Relaxed structures from a DFT study of the perfect 60° dislocation in InP (F-43m)

They can include metastable forms and reference structures, such as a clean host or a free molecule. Learned potentials proposed many of the starting structures, and made any amorphous part.

A clean dipole's atoms and cell (144 In and 144 P atoms), relaxed in r2SCAN:
288
Lattice="21.7094 -20.4606 -0.006 21.6997 20.4606 0.0197 0 0 8.3535" pbc="T T T"
P 21.706 -19.18 1.039
P 16.883 -15.771 1.039
P 24.117 -15.77 1.041
In 19.294 -14.918 1.04
In 26.529 -14.918 1.042
P 19.293 -12.36 1.042
P 26.528 -12.36 1.044
In 14.47 -11.508 1.041
In 21.705 -11.508 1.043
In 28.94 -11.508 1.045
P 21.704 -8.95 1.044
P 28.939 -8.951 1.047
P 14.469 -8.95 1.042
In 9.646 -8.097 1.041
In 16.881 -8.098 1.043
In 24.116 -8.098 1.046
In 31.351 -8.099 1.049
P 9.646 -5.54 1.043
P 16.88 -5.54 1.045
P 24.115 -5.541 1.047
In 12.057 -4.687 1.044
In 19.292 -4.688 1.046
In 26.527 -4.688 1.049
P 4.821 -2.129 1.044
P 12.057 -2.129 1.046
P 19.292 -2.13 1.048
In 7.233 -1.277 1.045
In 14.468 -1.278 1.046
In 21.703 -1.278 1.049
P 7.232 1.281 1.047
P 14.468 1.28 1.049
In 2.409 2.133 1.046
In 9.644 2.132 1.048
In 16.879 2.132 1.05
P 9.643 4.69 1.05
P 31.35 -5.541 1.05
In 33.762 -4.689 1.052
P 26.527 -2.131 1.05
P 33.761 -2.131 1.053
P 40.996 -2.13 1.056
In 28.938 -1.278 1.052
In 36.173 -1.278 1.055
P 21.703 1.28 1.051
P 28.938 1.279 1.053
P 36.172 1.28 1.056
In 24.115 2.132 1.052
In 31.349 2.132 1.055
In 38.583 2.132 1.057
P 16.879 4.69 1.052
P 24.114 4.69 1.054
P 31.348 4.69 1.056
In 12.055 5.542 1.051
In 19.291 5.542 1.053
In 26.525 5.543 1.055
In 33.76 5.543 1.058
P 12.055 8.1 1.053
P 19.29 8.1 1.055
P 26.525 8.1 1.057
P 33.759 8.1 1.059
In 14.466 8.952 1.054
In 21.701 8.953 1.056
In 28.936 8.953 1.058
P 14.465 11.51 1.056
P 21.7 11.51 1.058
P 28.935 11.511 1.06
In 16.877 12.362 1.057
In 24.111 12.363 1.059
P 16.876 14.92 1.059
P 24.11 14.921 1.061
In 19.287 15.773 1.06
In 26.522 15.774 1.062
In 21.698 19.183 1.063
In 20.501 -18.328 3.127
P 20.5 -15.77 3.129
In 22.911 -14.918 3.13
P 15.676 -12.36 3.129
P 22.911 -12.36 3.131
P 30.146 -12.361 3.134
In 18.087 -11.508 3.13
In 25.322 -11.508 3.132
P 18.087 -8.95 3.131
P 25.322 -8.951 3.134
P 32.557 -8.951 3.137
P 10.852 -8.95 3.13
In 13.264 -8.097 3.13
In 20.498 -8.098 3.133
In 27.733 -8.098 3.135
P 6.028 -5.54 3.131
P 13.263 -5.54 3.132
P 20.498 -5.54 3.134
P 27.733 -5.541 3.137
P 34.968 -5.541 3.14
In 8.44 -4.687 3.131
In 15.675 -4.687 3.133
In 22.91 -4.688 3.136
In 30.145 -4.689 3.139
In 37.379 -4.688 3.141
P 8.439 -2.129 3.133
P 15.674 -2.13 3.135
P 22.909 -2.13 3.137
P 30.144 -2.131 3.14
P 37.378 -2.131 3.143
In 3.615 -1.277 3.132
In 10.851 -1.277 3.134
In 18.086 -1.278 3.136
In 25.321 -1.278 3.139
In 32.555 -1.278 3.142
In 39.79 -1.278 3.144
P 3.615 1.281 3.134
P 10.85 1.28 3.136
P 18.085 1.28 3.138
P 25.321 1.28 3.14
P 32.555 1.28 3.143
P 39.789 1.28 3.146
In 6.026 2.133 3.135
In 13.262 2.132 3.137
In 20.497 2.132 3.139
In 27.732 2.132 3.142
In 34.966 2.132 3.144
P 6.026 4.69 3.137
P 13.261 4.69 3.139
P 20.497 4.69 3.141
P 27.731 4.69 3.144
P 34.965 4.69 3.146
In 8.437 5.542 3.138
In 15.673 5.542 3.14
In 22.908 5.543 3.142
In 30.143 5.543 3.145
In 37.377 5.543 3.147
P 15.672 8.1 3.142
P 22.907 8.1 3.144
P 30.142 8.101 3.147
In 10.848 8.952 3.141
In 18.084 8.952 3.144
In 25.319 8.953 3.146
In 32.553 8.953 3.148
P 18.083 11.51 3.146
P 25.317 11.511 3.148
In 13.259 12.362 3.144
In 20.494 12.363 3.147
In 27.729 12.363 3.149
P 20.493 14.92 3.149
In 22.905 15.773 3.15
P 22.903 18.331 3.151
P 21.707 -19.18 5.215
P 16.883 -15.771 5.216
P 24.117 -15.77 5.218
In 19.294 -14.918 5.217
In 26.529 -14.918 5.219
P 19.293 -12.36 5.218
P 26.528 -12.36 5.221
In 14.47 -11.508 5.217
In 21.705 -11.508 5.22
In 28.94 -11.508 5.222
P 21.704 -8.95 5.221
P 28.939 -8.951 5.224
P 14.469 -8.95 5.219
In 9.646 -8.097 5.218
In 16.881 -8.098 5.22
In 24.116 -8.098 5.222
In 31.351 -8.099 5.225
P 9.646 -5.54 5.22
P 16.88 -5.54 5.221
P 24.115 -5.541 5.224
P 31.35 -5.541 5.227
In 12.057 -4.687 5.221
In 19.292 -4.688 5.223
In 26.527 -4.688 5.225
In 33.762 -4.689 5.228
P 4.821 -2.129 5.221
P 12.057 -2.129 5.222
P 19.292 -2.13 5.224
P 26.527 -2.131 5.227
P 33.761 -2.131 5.23
P 40.996 -2.13 5.233
In 7.233 -1.277 5.222
In 14.469 -1.278 5.223
In 21.703 -1.278 5.226
In 28.938 -1.278 5.228
In 36.173 -1.278 5.231
P 7.232 1.281 5.223
P 14.468 1.28 5.225
P 21.703 1.28 5.227
P 28.938 1.279 5.23
P 36.172 1.28 5.233
In 2.409 2.133 5.222
In 9.644 2.133 5.224
In 16.88 2.133 5.226
In 24.115 2.132 5.229
In 31.349 2.132 5.232
In 38.583 2.132 5.234
P 9.643 4.69 5.226
P 16.879 4.69 5.229
P 24.114 4.69 5.231
P 31.348 4.69 5.233
In 12.055 5.542 5.228
In 19.291 5.542 5.23
In 26.525 5.543 5.232
In 33.76 5.543 5.234
P 12.055 8.1 5.23
P 19.29 8.1 5.232
P 26.525 8.1 5.234
P 33.759 8.1 5.236
In 14.466 8.952 5.231
In 21.701 8.953 5.233
In 28.936 8.953 5.235
P 14.465 11.51 5.233
P 21.7 11.51 5.235
P 28.935 11.511 5.237
In 16.877 12.362 5.234
In 24.111 12.363 5.236
P 16.876 14.92 5.236
P 24.11 14.921 5.238
In 19.287 15.773 5.237
In 26.522 15.774 5.239
In 21.698 19.183 5.24
In 20.501 -18.328 7.304
P 20.5 -15.77 7.305
In 22.911 -14.918 7.306
P 15.676 -12.36 7.306
P 22.911 -12.36 7.308
P 30.146 -12.361 7.311
In 18.087 -11.508 7.307
In 25.322 -11.508 7.309
P 18.087 -8.95 7.308
P 25.322 -8.951 7.311
P 32.557 -8.951 7.314
P 10.852 -8.95 7.306
In 13.264 -8.097 7.307
In 20.498 -8.098 7.309
In 27.733 -8.098 7.312
P 6.028 -5.54 7.307
P 13.263 -5.54 7.309
P 20.498 -5.54 7.311
P 27.733 -5.541 7.314
P 34.968 -5.541 7.317
In 8.44 -4.687 7.308
In 15.674 -4.687 7.31
In 22.91 -4.688 7.312
In 30.145 -4.689 7.315
In 37.379 -4.688 7.318
P 8.439 -2.129 7.31
P 15.674 -2.13 7.312
P 22.909 -2.13 7.314
P 30.144 -2.131 7.317
P 37.378 -2.131 7.32
In 3.615 -1.277 7.309
In 10.851 -1.277 7.311
In 18.086 -1.278 7.313
In 25.321 -1.278 7.315
In 32.555 -1.278 7.318
In 39.79 -1.278 7.321
P 3.615 1.281 7.311
P 10.85 1.28 7.313
P 18.085 1.28 7.315
P 25.321 1.28 7.317
P 32.555 1.279 7.32
P 39.789 1.28 7.322
In 6.026 2.133 7.312
In 13.262 2.132 7.314
In 20.497 2.132 7.316
In 27.732 2.132 7.319
In 34.966 2.132 7.321
P 6.026 4.69 7.314
P 13.261 4.69 7.316
P 20.497 4.69 7.318
P 27.731 4.69 7.32
P 34.965 4.69 7.323
In 8.437 5.542 7.315
In 15.673 5.542 7.317
In 22.908 5.543 7.319
In 30.143 5.543 7.322
In 37.377 5.543 7.324
P 15.672 8.1 7.319
P 22.907 8.1 7.321
P 30.142 8.1 7.323
In 10.848 8.952 7.318
In 18.084 8.952 7.32
In 25.319 8.953 7.322
In 32.553 8.953 7.324
P 18.083 11.51 7.322
P 25.317 11.511 7.324
In 13.259 12.362 7.321
In 20.494 12.363 7.323
In 27.729 12.363 7.325
P 20.493 14.92 7.325
In 22.905 15.773 7.326
P 22.904 18.331 7.328

A clean dipole's atoms and cell (144 In and 144 P atoms), relaxed in r2SCAN:
288
Lattice="19.5701 -20.5372 -1.0937 23.3131 20.5372 1.0937 0 0 8.3535" pbc="T T T"
P 19.704 -19.265 0.031
P 15.251 -15.842 0.213
P 22.398 -15.842 0.213
In 17.67 -14.966 0.225
In 24.818 -14.966 0.226
P 17.945 -12.419 0.395
P 25.093 -12.419 0.395
In 13.218 -11.543 0.407
In 20.365 -11.543 0.407
In 27.512 -11.543 0.408
P 13.492 -8.997 0.577
P 20.639 -8.996 0.576
P 27.787 -8.996 0.577
In 8.765 -8.12 0.59
In 15.912 -8.12 0.589
In 23.059 -8.12 0.589
In 30.206 -8.12 0.59
P 9.04 -5.573 0.759
P 16.186 -5.574 0.758
P 23.333 -5.573 0.757
P 30.481 -5.573 0.759
In 11.459 -4.697 0.771
In 18.606 -4.697 0.77
In 25.753 -4.697 0.771
In 32.9 -4.697 0.772
P 11.734 -2.15 0.941
P 18.881 -2.15 0.94
P 33.175 -2.151 0.942
P 40.323 -2.15 0.942
P 4.587 -2.15 0.942
P 26.028 -2.15 0.94
In 7.007 -1.274 0.955
In 14.153 -1.274 0.954
In 21.3 -1.274 0.952
In 28.447 -1.274 0.954
In 35.595 -1.274 0.955
P 7.282 1.273 1.125
P 14.429 1.273 1.125
P 21.576 1.273 1.123
P 28.723 1.273 1.123
P 35.87 1.272 1.124
In 2.554 2.149 1.137
In 9.701 2.149 1.137
In 16.848 2.149 1.136
In 23.995 2.149 1.136
In 31.142 2.148 1.137
In 38.289 2.148 1.137
P 9.976 4.695 1.308
P 17.123 4.696 1.307
P 24.27 4.696 1.306
P 31.417 4.695 1.307
In 12.395 5.572 1.32
In 19.542 5.572 1.319
In 26.69 5.572 1.319
In 33.836 5.571 1.319
P 12.67 8.118 1.49
P 19.818 8.119 1.489
P 26.965 8.119 1.489
P 34.111 8.118 1.489
In 15.089 8.995 1.502
In 22.237 8.995 1.502
In 29.384 8.995 1.501
P 15.364 11.541 1.672
P 22.512 11.542 1.671
P 29.659 11.541 1.671
In 17.784 12.418 1.684
In 24.931 12.418 1.684
P 18.059 14.964 1.854
P 25.206 14.964 1.853
In 20.478 15.84 1.866
In 27.626 15.841 1.866
In 23.172 19.263 2.048
In 18.55 -18.389 2.132
P 18.825 -15.842 2.301
In 21.244 -14.966 2.314
P 14.372 -12.42 2.483
P 21.519 -12.419 2.483
P 28.666 -12.419 2.484
In 16.791 -11.543 2.495
In 23.938 -11.543 2.496
P 9.919 -8.996 2.665
P 17.066 -8.997 2.664
P 24.213 -8.996 2.665
P 31.36 -8.996 2.666
In 12.338 -8.12 2.678
In 19.485 -8.12 2.677
In 26.632 -8.12 2.678
P 5.467 -5.573 2.848
P 12.613 -5.573 2.847
P 19.76 -5.573 2.846
P 26.907 -5.573 2.846
P 34.055 -5.573 2.848
In 7.886 -4.697 2.86
In 15.032 -4.697 2.859
In 22.179 -4.697 2.858
In 29.327 -4.697 2.86
In 36.474 -4.697 2.861
P 15.307 -2.15 3.029
P 29.602 -2.15 3.029
P 36.749 -2.15 3.031
P 8.161 -2.15 3.03
P 22.454 -2.15 3.028
In 3.433 -1.274 3.043
In 10.58 -1.274 3.043
In 17.727 -1.274 3.041
In 24.874 -1.274 3.041
In 32.021 -1.274 3.043
In 39.168 -1.274 3.043
P 3.708 1.273 3.213
P 10.855 1.273 3.213
P 18.002 1.273 3.212
P 25.149 1.273 3.211
P 32.296 1.272 3.212
P 39.444 1.272 3.213
In 6.127 2.149 3.226
In 13.274 2.149 3.225
In 20.421 2.149 3.224
In 27.569 2.149 3.224
In 34.716 2.148 3.225
P 6.402 4.696 3.396
P 13.549 4.695 3.396
P 20.697 4.696 3.395
P 27.844 4.696 3.395
P 34.99 4.695 3.395
In 8.821 5.572 3.409
In 15.969 5.572 3.408
In 23.116 5.572 3.407
In 30.263 5.571 3.408
In 37.41 5.571 3.408
P 16.244 8.119 3.578
P 23.391 8.119 3.577
P 30.538 8.118 3.577
In 11.515 8.995 3.591
In 18.663 8.995 3.59
In 25.81 8.995 3.59
In 32.957 8.994 3.59
P 18.938 11.542 3.76
P 26.086 11.542 3.759
In 14.21 12.417 3.772
In 21.358 12.418 3.772
In 28.505 12.418 3.772
P 21.632 14.964 3.942
In 24.052 15.841 3.954
P 24.327 18.387 4.124
P 19.704 -19.265 4.208
P 15.251 -15.842 4.39
P 22.398 -15.842 4.39
In 17.67 -14.966 4.402
In 24.818 -14.966 4.403
P 17.945 -12.419 4.571
P 25.093 -12.419 4.572
In 13.218 -11.543 4.584
In 20.365 -11.543 4.584
In 27.512 -11.543 4.585
P 13.492 -8.997 4.753
P 20.639 -8.996 4.753
P 27.787 -8.996 4.754
In 8.765 -8.12 4.766
In 15.912 -8.12 4.765
In 23.059 -8.12 4.766
In 30.206 -8.12 4.767
P 9.04 -5.573 4.936
P 16.186 -5.574 4.935
P 23.333 -5.573 4.934
P 30.481 -5.573 4.936
In 11.459 -4.697 4.948
In 18.606 -4.697 4.947
In 25.753 -4.697 4.947
In 32.9 -4.697 4.949
P 11.734 -2.15 5.118
P 18.881 -2.15 5.117
P 33.175 -2.151 5.119
P 40.323 -2.15 5.119
P 4.587 -2.15 5.119
P 26.028 -2.15 5.117
In 7.007 -1.274 5.131
In 14.153 -1.274 5.13
In 21.3 -1.274 5.129
In 28.447 -1.274 5.13
In 35.595 -1.274 5.132
P 7.282 1.273 5.301
P 14.429 1.273 5.301
P 21.576 1.273 5.3
P 28.723 1.273 5.3
P 35.87 1.272 5.301
In 2.554 2.149 5.314
In 9.701 2.149 5.314
In 16.848 2.149 5.313
In 23.995 2.149 5.313
In 31.142 2.148 5.313
In 38.289 2.148 5.314
P 9.976 4.695 5.484
P 17.123 4.696 5.484
P 24.27 4.696 5.483
P 31.417 4.695 5.483
In 12.395 5.572 5.497
In 19.542 5.572 5.496
In 26.69 5.572 5.496
In 33.836 5.571 5.496
P 12.67 8.118 5.667
P 19.818 8.119 5.666
P 26.965 8.119 5.666
P 34.111 8.118 5.666
In 15.089 8.995 5.679
In 22.237 8.995 5.678
In 29.384 8.995 5.678
P 15.364 11.541 5.848
P 22.512 11.542 5.848
P 29.659 11.541 5.848
In 17.784 12.418 5.861
In 24.931 12.418 5.861
P 18.059 14.964 6.03
P 25.206 14.964 6.03
In 20.478 15.84 6.043
In 27.625 15.841 6.042
In 23.172 19.263 6.225
In 18.55 -18.389 6.308
P 18.825 -15.842 6.478
In 21.244 -14.966 6.491
P 14.372 -12.42 6.66
P 21.519 -12.419 6.66
P 28.666 -12.419 6.661
In 16.791 -11.543 6.672
In 23.938 -11.543 6.673
P 9.919 -8.996 6.842
P 17.066 -8.997 6.841
P 24.213 -8.996 6.841
P 31.36 -8.996 6.843
In 12.338 -8.12 6.854
In 19.485 -8.12 6.854
In 26.632 -8.12 6.855
P 5.467 -5.573 7.025
P 12.613 -5.573 7.024
P 19.76 -5.573 7.022
P 26.907 -5.573 7.023
P 34.055 -5.573 7.025
In 7.886 -4.697 7.037
In 15.032 -4.697 7.036
In 22.179 -4.697 7.035
In 29.327 -4.697 7.037
In 36.474 -4.697 7.038
P 15.307 -2.15 7.206
P 29.602 -2.15 7.206
P 36.749 -2.15 7.207
P 8.161 -2.15 7.207
P 22.454 -2.15 7.205
In 3.433 -1.274 7.22
In 10.58 -1.274 7.219
In 17.727 -1.274 7.218
In 24.874 -1.274 7.218
In 32.021 -1.274 7.22
In 39.168 -1.274 7.22
P 3.708 1.273 7.39
P 10.855 1.273 7.39
P 18.002 1.273 7.389
P 25.149 1.273 7.388
P 32.296 1.272 7.389
P 39.444 1.272 7.39
In 6.127 2.149 7.402
In 13.274 2.149 7.402
In 20.422 2.149 7.401
In 27.569 2.149 7.401
In 34.716 2.148 7.402
P 6.402 4.696 7.572
P 13.549 4.695 7.573
P 20.697 4.696 7.572
P 27.844 4.696 7.572
P 34.991 4.695 7.572
In 8.821 5.572 7.585
In 15.969 5.572 7.585
In 23.116 5.572 7.584
In 30.263 5.571 7.584
In 37.41 5.571 7.584
P 16.244 8.119 7.755
P 23.391 8.119 7.754
P 30.538 8.118 7.754
In 11.515 8.995 7.767
In 18.663 8.995 7.767
In 25.81 8.995 7.767
In 32.957 8.994 7.767
P 18.938 11.542 7.937
P 26.086 11.542 7.936
In 14.21 12.418 7.949
In 21.357 12.418 7.949
In 28.505 12.418 7.949
P 21.632 14.964 8.119
In 24.052 15.841 8.131
P 24.327 18.387 8.301

A clean dipole's atoms and cell (144 In and 144 P atoms), relaxed in r2SCAN:
288
Lattice="19.6896 -20.4038 -0.9784 23.7978 20.4038 0.625 0 0 8.3535" pbc="T T T"
P 27.888 1.33 -0.074
In 30.404 1.657 -0.111
P 20.771 -19.149 0.029
P 25.732 -2.17 0.025
P 18.627 -2.11 -0.011
In 20.992 -1.249 -0.022
P 23.748 -15.717 0.134
In 18.949 -14.84 0.139
P 23.805 -5.526 0.139
In 18.927 -4.645 0.129
In 28.03 -1.195 0.088
P 16.527 -15.703 0.186
P 26.369 -12.356 0.249
P 19.065 -12.289 0.207
In 21.486 -11.448 0.191
P 21.487 -8.894 0.194
In 23.915 -8.083 0.21
In 16.663 -8.03 0.243
P 16.546 -5.496 0.198
In 26.225 -4.687 0.176
P 11.215 -2.284 0.227
In 14.303 -11.374 0.299
P 28.869 -8.912 0.305
P 31.349 -5.279 0.292
P 11.914 -12.206 0.39
In 28.837 -11.549 0.376
P 14.263 -8.843 0.354
In 31.283 -7.943 0.372
In 9.485 -8.153 0.488
In 11.784 -4.76 0.466
In 33.888 -4.556 0.458
P 34.314 -1.999 0.528
P 9.44 -5.647 0.591
In 36.826 -1.226 0.576
In 4.848 -4.683 0.679
In 7.524 -1.247 0.731
P 37.49 1.278 0.712
In 39.924 2.169 0.686
P 5.138 -2.16 0.772
In 32.986 2.515 0.791
P 8.401 1.106 0.896
In 35.691 5.684 0.912
In 3.537 2.161 0.999
P 33.286 4.981 1.041
In 30.902 8.971 1.139
In 28.769 5.357 1.228
In 6.578 5.456 1.175
P 30.881 11.485 1.221
P 28.602 7.935 1.273
In 26.198 12.256 1.338
P 23.778 11.457 1.437
P 26.269 14.813 1.395
P 11.615 4.303 1.527
P 14.005 7.998 1.473
P 21.388 8.077 1.526
In 16.443 8.884 1.516
In 23.798 8.908 1.463
P 16.478 11.472 1.459
In 18.926 12.297 1.479
P 19.061 14.863 1.492
In 21.505 15.712 1.484
In 24.269 19.149 1.529
P 26.344 4.68 1.577
In 14.036 5.367 1.589
In 21.517 5.526 1.636
P 21.842 18.259 1.556
P 19.11 4.69 1.659
P 17.099 1.298 1.893
P 24.308 1.28 1.943
In 19.471 2.15 1.878
P 14.92 -2.115 1.965
In 17.311 -1.249 2.001
In 11.982 1.649 1.961
In 26.675 2.183 1.979
In 19.652 -18.239 2.118
P 22.19 -2.137 2.084
In 24.55 -1.259 2.098
P 30.917 -0.176 2.133
P 20.11 -15.707 2.223
In 22.561 -14.836 2.216
P 20.146 -5.501 2.228
In 22.552 -4.676 2.217
P 29.451 -1.816 2.204
In 15.412 -14.788 2.284
P 22.701 -12.277 2.28
In 25.157 -11.469 2.325
In 17.885 -11.429 2.305
P 17.866 -8.886 2.322
P 25.185 -8.887 2.308
In 20.27 -8.049 2.284
P 27.593 -5.409 2.286
In 15.331 -4.615 2.269
In 30.037 -4.438 2.348
P 15.476 -12.251 2.371
In 27.63 -8.028 2.374
In 10.687 -0.9 2.375
P 32.494 -8.875 2.479
In 13.068 -8.028 2.468
P 12.985 -5.497 2.542
P 10.692 -8.901 2.571
P 35.078 -5.467 2.554
In 37.564 -4.67 2.603
In 33.345 -0.889 2.618
In 8.336 -4.73 2.683
P 37.951 -2.123 2.666
In 40.406 -1.251 2.671
P 5.949 -5.561 2.765
P 8.49 -2.224 2.837
P 41.012 1.26 2.773
In 36.488 2.289 2.809
In 4.037 -1.243 2.882
P 34.048 1.544 2.857
In 7.26 1.994 2.956
P 36.809 4.789 2.983
P 4.699 1.243 3.051
In 34.506 8.981 3.12
In 32.055 5.695 3.153
P 32.098 8.21 3.217
P 29.905 4.383 3.308
P 7.771 4.541 3.283
In 29.718 12.316 3.323
In 27.419 8.817 3.379
P 27.362 11.377 3.419
In 10.333 5.25 3.532
P 10.356 7.913 3.467
In 12.768 8.89 3.538
In 15.264 12.348 3.539
In 22.585 12.307 3.531
In 25.126 15.695 3.501
P 17.733 8.109 3.615
P 24.999 8.061 3.551
In 20.163 8.921 3.609
P 20.159 11.478 3.566
P 22.698 14.86 3.559
P 25.427 18.244 3.585
P 15.437 4.708 3.704
P 22.743 4.668 3.741
In 25.13 5.522 3.658
In 17.857 5.554 3.724
P 13.573 1.301 4.014
P 20.687 1.29 3.998
In 23.069 2.138 4.002
In 15.894 2.189 3.963
P 18.556 -2.105 4.122
In 20.939 -1.256 4.132
P 27.891 1.331 4.103
In 30.405 1.664 4.066
P 20.783 -19.145 4.186
P 25.742 -2.171 4.207
In 13.943 -1.216 4.152
P 23.744 -15.712 4.297
In 18.949 -14.841 4.321
P 23.808 -5.529 4.32
In 18.914 -4.634 4.304
In 28.037 -1.194 4.268
P 16.525 -15.698 4.365
P 19.065 -12.29 4.389
P 26.367 -12.344 4.419
In 21.487 -11.451 4.374
P 21.489 -8.897 4.375
In 23.917 -8.087 4.391
In 16.663 -8.026 4.408
P 16.534 -5.49 4.356
In 26.227 -4.689 4.353
In 14.309 -11.392 4.476
P 14.272 -8.864 4.534
P 28.87 -8.916 4.481
In 31.282 -7.947 4.548
P 31.348 -5.281 4.469
P 11.616 -2.016 4.491
P 11.917 -12.214 4.562
In 28.839 -11.557 4.557
In 33.886 -4.557 4.636
In 11.78 -4.538 4.604
In 9.508 -8.092 4.677
P 9.49 -5.572 4.744
P 34.31 -2 4.706
In 7.154 -1.269 4.671
In 36.82 -1.226 4.758
In 4.816 -4.779 4.887
P 37.487 1.279 4.893
In 39.921 2.173 4.871
In 32.984 2.511 4.965
P 4.932 -2.251 5.053
In 3.549 2.165 5.125
In 35.693 5.678 5.086
P 8.103 0.945 5.159
P 33.289 4.976 5.216
In 6.562 5.473 5.346
In 30.911 8.998 5.322
In 28.772 5.367 5.406
P 30.904 11.519 5.398
P 28.613 7.948 5.452
In 26.179 12.232 5.525
In 23.791 8.899 5.643
P 23.762 11.445 5.618
P 16.487 11.487 5.636
P 26.229 14.783 5.592
P 11.653 4.433 5.697
P 14.021 8.042 5.652
P 21.381 8.073 5.705
In 16.46 8.903 5.694
In 18.935 12.305 5.655
P 19.069 14.869 5.666
In 21.515 15.717 5.653
P 21.865 18.261 5.719
In 24.302 19.15 5.683
P 19.106 4.696 5.839
P 26.348 4.685 5.754
In 14.079 5.432 5.763
In 21.515 5.524 5.817
In 10.358 -0.211 5.939
P 17.093 1.3 6.086
P 24.31 1.281 6.116
In 12.183 1.885 6.087
In 19.463 2.16 6.07
P 15.089 -2.148 6.244
P 22.169 -2.132 6.242
In 17.427 -1.233 6.247
In 26.677 2.187 6.154
In 19.676 -18.247 6.291
In 24.535 -1.259 6.265
P 30.917 -0.179 6.309
P 20.115 -15.713 6.4
In 22.569 -14.853 6.396
P 20.143 -5.497 6.396
In 22.549 -4.669 6.39
P 29.452 -1.819 6.383
In 15.41 -14.786 6.465
P 22.704 -12.29 6.459
In 25.159 -11.478 6.506
In 17.882 -11.42 6.481
P 17.859 -8.876 6.497
P 25.187 -8.894 6.488
In 20.265 -8.045 6.458
In 27.63 -8.03 6.55
P 27.593 -5.411 6.463
In 15.341 -4.665 6.459
In 30.037 -4.441 6.525
P 15.476 -12.25 6.555
In 13.066 -8.015 6.623
P 10.698 -8.912 6.741
P 32.493 -8.874 6.658
P 12.959 -5.485 6.661
P 35.081 -5.465 6.731
In 37.569 -4.669 6.778
P 37.963 -2.123 6.839
In 40.425 -1.253 6.838
In 33.343 -0.889 6.798
In 8.496 -4.609 6.86
P 41.029 1.258 6.946
P 6.074 -5.471 6.951
P 34.044 1.545 7.035
In 36.483 2.292 6.988
In 3.947 -1.195 7.145
P 4.606 1.277 7.231
P 36.807 4.792 7.163
In 7.129 2.001 7.299
In 32.056 5.688 7.325
In 34.509 8.972 7.29
P 9.327 -2.138 7.386
P 7.752 4.55 7.432
P 32.1 8.203 7.39
P 29.905 4.376 7.483
In 29.768 12.383 7.503
In 27.437 8.847 7.555
P 27.406 11.416 7.594
In 10.319 5.228 7.739
P 10.353 7.903 7.652
P 25.016 8.08 7.727
In 12.762 8.89 7.723
P 20.147 11.464 7.745
In 15.264 12.349 7.717
In 22.572 12.298 7.712
P 22.675 14.852 7.74
In 25.095 15.696 7.689
In 25.142 5.538 7.835
P 17.718 8.081 7.795
In 20.149 8.905 7.789
P 25.369 18.246 7.783
P 15.405 4.65 7.884
P 22.755 4.68 7.917
In 17.828 5.519 7.908
In 13.641 -1.296 8.147
P 13.457 1.235 8.222
P 20.71 1.293 8.171
In 15.82 2.114 8.155
In 23.085 2.15 8.178
